Relaxed structures: Pm-3m MgAg(100) on Fm-3m LaBi(100)

2 cells of MgAg(100) on 1 of LaBi(100), with [01-1] along [011]; the film is strained by +0.9% and +0.9% in the plane and −1.1% along its normal. The learned potential PET-MAD placed the film on the substrate, for up to three pairs of terminations. DFT then relaxed up to 6 Å on each side of the interface, with the rest of the substrate held and the rest of the film rigid, and the same atoms of each slab alone.

The interface (8 Ag, 4 Bi, 4 La and 8 Mg atoms), relaxed in r2SCAN+rVV10:
24
Lattice="4.6882 0 0 0 4.6882 0 0 0 38.4" pbc="T T F"
Bi 4.684 0.016 7.541
La 2.341 2.364 7.675
La 4.686 0.012 10.83
Bi 2.337 2.354 10.887
Bi 0.002 0.013 14.136
La 2.346 2.357 14.15
La 0.008 0.016 17.35
Bi 2.352 2.36 17.625
Ag 2.357 0.018 19.778
Ag 0.009 2.365 19.778
Mg 0.012 0.019 21.344
Mg 2.354 2.363 21.363
Ag 2.356 0.019 22.945
Ag 0.011 2.363 22.945
Mg 0.011 0.019 24.55
Mg 2.355 2.363 24.55
Ag 2.355 0.019 26.175
Ag 0.011 2.363 26.175
Mg 0.011 0.018 27.752
Mg 2.355 2.362 27.752
Ag 2.354 0.018 29.404
Ag 0.01 2.362 29.404
Mg 0.01 0.017 30.927
Mg 2.354 2.361 30.927

The strained slab of Pm-3m MgAg(100) alone (8 Ag and 8 Mg atoms), relaxed in r2SCAN+rVV10:
16
Lattice="4.6882 0 0 0 4.6882 0 0 0 25.6" pbc="T T F"
Ag 2.362 0.022 7.27
Ag 0.018 2.366 7.27
Mg 0.018 0.022 8.751
Mg 2.362 2.366 8.751
Ag 2.362 0.022 10.422
Ag 0.018 2.367 10.422
Mg 0.018 0.023 11.988
Mg 2.362 2.367 11.988
Ag 2.362 0.023 13.613
Ag 0.018 2.367 13.613
Mg 0.018 0.021 15.19
Mg 2.362 2.365 15.19
Ag 2.361 0.021 16.841
Ag 0.017 2.365 16.841
Mg 0.017 0.021 18.365
Mg 2.361 2.365 18.365

The interface (8 Ag, 4 Bi, 4 La and 8 Mg atoms), relaxed in r2SCAN+rVV10:
24
Lattice="4.6882 0 0 0 4.6882 0 0 0 38.4" pbc="T T F"
Bi 4.684 0.016 7.375
La 2.341 2.364 7.509
La 4.686 0.012 10.664
Bi 2.337 2.354 10.72
Bi 0.016 0.006 13.945
La 2.36 2.35 13.996
La 0.042 0.002 17.128
Bi 2.383 2.347 17.494
Mg 2.4 0.003 19.916
Mg 0.059 2.343 19.916
Ag 0.058 4.686 21.415
Ag 2.405 2.349 21.61
Mg 2.404 0.003 23.111
Mg 0.061 2.344 23.111
Ag 0.061 0.002 24.704
Ag 2.405 2.346 24.704
Mg 2.405 0.002 26.329
Mg 0.061 2.346 26.329
Ag 0.059 0.002 27.924
Ag 2.403 2.346 27.924
Mg 0.059 2.343 29.57
Mg 2.403 4.688 29.57
Ag 0.058 0 31.082
Ag 2.402 2.344 31.082

The strained slab of Pm-3m MgAg(100) alone (8 Ag and 8 Mg atoms), relaxed in r2SCAN+rVV10:
16
Lattice="4.6882 0 0 0 4.6882 0 0 0 25.6" pbc="T T F"
Mg 2.424 0.006 7.265
Mg 0.073 2.346 7.265
Ag 0.081 0.001 8.769
Ag 2.416 2.351 8.77
Mg 2.421 0.005 10.409
Mg 0.074 2.348 10.409
Ag 0.075 0.005 11.995
Ag 2.419 2.349 11.995
Mg 2.419 0.005 13.62
Mg 0.075 2.349 13.62
Ag 0.073 0.006 15.215
Ag 2.417 2.35 15.215
Mg 2.416 0.003 16.862
Mg 0.072 2.347 16.862
Ag 0.072 0.004 18.373
Ag 2.416 2.348 18.373
